Relaxed surfaces of ScBO3 (R-3c)

Miller indices refer to the conventional cell with roughly a = 4.7 Å, c = 15.3 Å. A slab's termination, or an adsorbate's site, needn't be the most stable one. Unless it was free, the lattice is the bulk crystal's, which may come from another functional.

A (10-14) slab (8 B, 24 O and 8 Sc atoms), relaxed in r2SCAN:
40
Lattice="4.7627 0 0 0 7.5007 0 0 0 24.937" pbc="T T F"
O 0.797 1.704 7.506
O 3.966 5.454 7.506
O 3.405 2.568 8.147
O 1.357 6.318 8.147
B 0.035 2.571 8.202
B 4.728 6.321 8.202
Sc 2.295 0.735 8.352
Sc 2.467 4.486 8.352
O 0.661 3.498 9.054
O 4.101 7.248 9.054
O 1.693 0.99 10.291
O 3.07 4.74 10.291
Sc 0.038 3.722 11.033
Sc 4.725 7.472 11.033
B 2.39 1.873 11.097
O 3.763 1.871 11.064
O 0.999 5.622 11.064
B 2.372 5.624 11.097
O 1.704 2.749 11.898
O 3.058 6.499 11.898
O 0.677 0.276 13.039
O 4.086 4.026 13.039
B 4.754 1.151 13.84
B 0.009 4.901 13.84
O 3.381 1.153 13.873
Sc 2.419 3.053 13.904
O 1.382 4.903 13.873
Sc 2.343 6.803 13.904
O 0.688 2.034 14.646
O 4.074 5.784 14.646
O 3.043 3.277 15.883
O 1.72 7.027 15.883
Sc 0.086 2.289 16.585
Sc 4.677 6.039 16.585
B 2.346 0.453 16.735
B 2.416 4.204 16.735
O 3.739 0.456 16.79
O 1.024 4.206 16.79
O 1.584 1.321 17.431
O 3.178 5.071 17.431

A (01-12) slab (6 B, 18 O and 6 Sc atoms), relaxed in r2SCAN:
30
Lattice="4.7627 0 0 0 5.7946 0 0 0 27.8923" pbc="T T F"
O 3.629 4.032 8.748
B 0.145 3.963 9.123
O 0.966 5.092 9.339
O 0.736 2.748 9.515
Sc 0.111 0.926 10.332
Sc 2.405 3.832 10.262
O 3.072 1.838 10.955
O 3.958 4.975 11.25
O 1.027 1.407 12.091
B 2.414 1.373 12.083
O 1.339 4.339 12.146
B 4.726 4.348 12.194
O 3.073 0.881 13.178
O 4.065 3.707 13.227
Sc 0 1.88 13.946
Sc 2.381 4.777 13.946
O 0.698 0.053 14.666
O 1.69 2.879 14.714
B 0.036 5.206 15.698
O 3.423 5.216 15.746
B 2.349 2.387 15.809
O 3.735 2.353 15.801
O 0.804 4.58 16.642
O 1.69 1.923 16.937
Sc 4.652 2.834 17.56
Sc 2.358 5.722 17.63
O 4.026 1.012 18.378
O 3.797 4.462 18.553
B 4.618 5.592 18.769
O 1.134 5.522 19.144

A (10-17) slab (24 B, 72 O and 24 Sc atoms), relaxed in r2SCAN:
120
Lattice="9.5254 0 0 -2.3813 10.8921 0 0 0 26.6405" pbc="T T F"
O 3.632 4.315 7.403
O 5.966 4.519 7.499
O 8.306 4.542 7.616
B 4.691 5.005 7.766
O 1.11 4.927 8.027
B -0.149 5.286 8.068
Sc 6.948 6.194 8.098
O 0.958 0.654 8.412
O 5.8 1.056 8.394
O 4.795 6.245 8.408
Sc 7.112 3.15 8.564
Sc 2.354 3.55 8.625
O -0.629 6.511 8.59
O 8.299 1.496 8.821
B 0.151 1.584 8.944
O 3.475 1.642 8.879
B 4.824 1.821 8.965
O 6.537 7.896 9.354
O 1.71 7.978 9.484
O 0.656 2.682 9.624
Sc 0.023 10.883 9.576
Sc 4.696 10.872 9.576
O 5.341 2.919 9.654
O 3.841 9.008 9.737
O -0.951 9.04 9.907
B 2.447 9.018 9.856
B 7.2 8.984 9.882
O 7.797 4.28 10.298
Sc 4.723 7.164 10.274
O 3.08 4.362 10.388
Sc 0.107 7.243 10.379
O 6.477 10.042 10.421
O 1.866 10.173 10.392
B 7.176 5.349 10.937
O 1.012 5.388 10.95
B 2.381 5.416 10.939
O 5.801 5.411 10.902
O 6.463 0.742 11.349
O 1.735 0.713 11.368
Sc 0.021 3.582 11.379
Sc 4.759 3.649 11.467
O 7.897 6.368 11.494
O 3.091 6.463 11.474
B 2.407 1.792 11.923
O 3.779 1.795 11.899
B 7.161 1.794 11.917
O 8.53 1.764 11.87
O 5.45 7.945 12.187
O 0.721 8.008 12.301
Sc 2.35 10.827 12.333
Sc 7.148 10.808 12.316
O 1.706 2.838 12.463
O 6.472 2.845 12.468
O -1.374 9.025 12.818
B 0.006 9.038 12.847
O 3.399 9.037 12.775
B 4.777 8.996 12.755
O -0.675 4.334 13.252
O 4.049 4.409 13.317
Sc 7.133 7.21 13.288
O 5.477 10.045 13.323
Sc 2.393 7.244 13.352
O 0.675 10.12 13.389
B -0.006 5.416 13.793
O 1.374 5.43 13.823
O 6.126 5.417 13.865
B 4.748 5.458 13.886
O 0.675 0.724 14.177
O 5.434 0.717 14.173
Sc 2.378 3.646 14.325
Sc 7.176 3.628 14.307
O -0.721 6.447 14.339
O 4.075 6.509 14.453
B -0.026 1.77 14.717
B 4.746 1.768 14.723
O 8.128 1.767 14.741
O 3.376 1.798 14.77
O 1.629 8.087 15.146
O 6.434 7.991 15.166
Sc 4.766 10.806 15.174
O 0.646 2.849 15.273
O 5.444 2.821 15.292
Sc -0.021 10.872 15.261
O 3.724 9.044 15.739
B 7.144 9.039 15.702
O -1.012 9.066 15.691
B 2.349 9.106 15.703
O 7.659 4.281 16.248
O 3.048 4.413 16.22
Sc -0.107 7.211 16.261
O 6.446 10.093 16.253
O 1.729 10.174 16.343
Sc 4.803 7.29 16.366
O 0.951 5.414 16.733
B 7.079 5.437 16.785
B 2.326 5.47 16.759
O 5.685 5.447 16.903
O 6.565 0.643 16.986
O 1.726 0.88 17.017
Sc -0.023 3.571 17.065
Sc 4.829 3.583 17.065
O 7.816 6.476 17.157
O 2.989 6.558 17.287
B 7.083 1.742 17.675
B 2.231 1.978 17.696
O 8.431 1.921 17.762
O 3.608 2.066 17.82
Sc 0.027 0.012 18.015
Sc 4.794 0.412 18.077
O 0.629 7.944 18.05
O 6.107 2.506 18.246
O 1.423 2.909 18.229
O 4.73 8.21 18.233
Sc 2.578 8.26 18.543
B 0.149 9.168 18.572
O -1.11 9.528 18.614
B 4.834 9.45 18.874
O 1.219 9.913 19.024
O 3.56 9.935 19.142
O 5.893 10.139 19.238
